Relaxed crystal structures

CaB3C3 (R32), relaxed in r2SCAN:
{"group": "R32", "cell": {"a": 4.671, "c": 13.231}, "sites": [["Ca", "3a", 0, 0, 0], ["B", "9e", 0.3307, 0, 0.5], ["C", "9e", 0.6649, 0, 0.5]]}

ScMo3C3 (Pm-3m), relaxed in r2SCAN:
{"group": "Pm-3m", "cell": {"a": 4.337}, "sites": [["Sc", "1a", 0, 0, 0], ["Mo", "3c", 0, 0.5, 0.5], ["C", "3d", 0.5, 0, 0]]}

Mo3AlC3 (Pm-3m), relaxed in r2SCAN:
{"group": "Pm-3m", "cell": {"a": 4.255}, "sites": [["Al", "1a", 0, 0, 0], ["Mo", "3c", 0, 0.5, 0.5], ["C", "3d", 0.5, 0, 0]]}

ScB3C3 (P-62m), relaxed in r2SCAN:
{"group": "P-62m", "cell": {"a": 4.698, "c": 3.762}, "sites": [["Sc", "1a", 0, 0, 0], ["B", "3g", 0.3429, 0, 0.5], ["C", "3g", 0.6715, 0, 0.5]]}

SrB3C3 (Pm-3n), relaxed in r2SCAN:
{"group": "Pm-3n", "cell": {"a": 4.875}, "sites": [["Sr", "2a", 0, 0, 0], ["B", "6c", 0.25, 0, 0.5], ["C", "6d", 0.25, 0.5, 0]]}

YB3C3 (Pmma), relaxed in r2SCAN:
{"group": "Pmma", "cell": {"a": 8.163, "b": 3.704, "c": 4.938}, "sites": [["Y", "2c", 0, 0, 0.5], ["B", "2f", 0.25, 0.5, 0.3625], ["C", "2f", 0.25, 0.5, 0.6837], ["C", "4j", 0.0925, 0.5, 0.1883], ["B", "4j", 0.0984, 0.5, 0.8742]]}

TiNb3C3 (Pm-3m), relaxed in PBEsol:
{"group": "Pm-3m", "cell": {"a": 4.377}, "sites": [["Ti", "1a", 0, 0, 0], ["Nb", "3c", 0, 0.5, 0.5], ["C", "3d", 0.5, 0, 0]]}

TiW3C3 (Pm-3m), relaxed in r2SCAN:
{"group": "Pm-3m", "cell": {"a": 4.278}, "sites": [["Ti", "1a", 0, 0, 0], ["W", "3c", 0, 0.5, 0.5], ["C", "3d", 0.5, 0, 0]]}

Zr3AlC3 (P63/mmc), relaxed in PBEsol:
{"group": "P6_3/mmc", "cell": {"a": 3.398, "c": 19.337}, "sites": [["Zr", "2a", 0, 0, 0], ["Zr", "4f", "1/3", "2/3", 0.1307], ["Al", "2b", 0, 0, 0.25], ["C", "4f", "1/3", "2/3", 0.5716], ["C", "2c", "1/3", "2/3", 0.25]]}

Ti3SiC3 (P63/mmc), relaxed in r2SCAN:
{"group": "P6_3/mmc", "cell": {"a": 3.155, "c": 18.017}, "sites": [["Ti", "2a", 0, 0, 0], ["Ti", "4f", "1/3", "2/3", 0.1285], ["Si", "2b", 0, 0, 0.25], ["C", "4f", "1/3", "2/3", 0.5707], ["C", "2c", "1/3", "2/3", 0.25]]}

Ti3SiC3 (P63mc), relaxed in r2SCAN:
{"group": "P6_3mc", "cell": {"a": 3.139, "c": 18.259}, "sites": [["Ti", "2a", 0, 0, 0], ["Ti", "2b", "1/3", "2/3", 0.1276], ["Ti", "2b", "1/3", "2/3", 0.3719], ["Si", "2a", 0, 0, 0.2631], ["C", "2b", "1/3", "2/3", 0.2438], ["C", "2b", "1/3", "2/3", 0.5729], ["C", "2b", "1/3", "2/3", 0.9326]]}

Nb3SiC3 (P63/mmc), relaxed in PBEsol:
{"group": "P6_3/mmc", "cell": {"a": 3.162, "c": 18.895}, "sites": [["Nb", "2a", 0, 0, 0], ["Nb", "4f", "1/3", "2/3", 0.1321], ["Si", "2b", 0, 0, 0.25], ["C", "2c", "1/3", "2/3", 0.25], ["C", "4f", "1/3", "2/3", 0.5686]]}

Ti3BeC3 (P63/mmc), relaxed in PBEsol:
{"group": "P6_3/mmc", "cell": {"a": 3.116, "c": 17.393}, "sites": [["Ti", "2a", 0, 0, 0], ["Ti", "4f", "1/3", "2/3", 0.1341], ["Be", "2b", 0, 0, 0.25], ["C", "4f", "1/3", "2/3", 0.5732], ["C", "2c", "1/3", "2/3", 0.25]]}

Sc3SiC3 (P63mc), relaxed in r2SCAN:
{"group": "P6_3mc", "cell": {"a": 3.313, "c": 19.892}, "sites": [["Sc", "2a", 0, 0, 0], ["Sc", "2b", "1/3", "2/3", 0.1256], ["Sc", "2b", "1/3", "2/3", 0.3738], ["Si", "2a", 0, 0, 0.2561], ["C", "2b", "1/3", "2/3", 0.2469], ["C", "2b", "1/3", "2/3", 0.5729], ["C", "2b", "1/3", "2/3", 0.9274]]}

ScTi3C3 (Pm-3m), relaxed in r2SCAN:
{"group": "Pm-3m", "cell": {"a": 4.395}, "sites": [["Sc", "1a", 0, 0, 0], ["Ti", "3c", 0, 0.5, 0.5], ["C", "3d", 0.5, 0, 0]]}

Zr3AlC3 (P63/mmc), relaxed in r2SCAN:
{"group": "P6_3/mmc", "cell": {"a": 3.421, "c": 19.499}, "sites": [["Zr", "2a", 0, 0, 0], ["Zr", "4f", "1/3", "2/3", 0.131], ["Al", "2b", 0, 0, 0.25], ["C", "4f", "1/3", "2/3", 0.5719], ["C", "2c", "1/3", "2/3", 0.25]]}
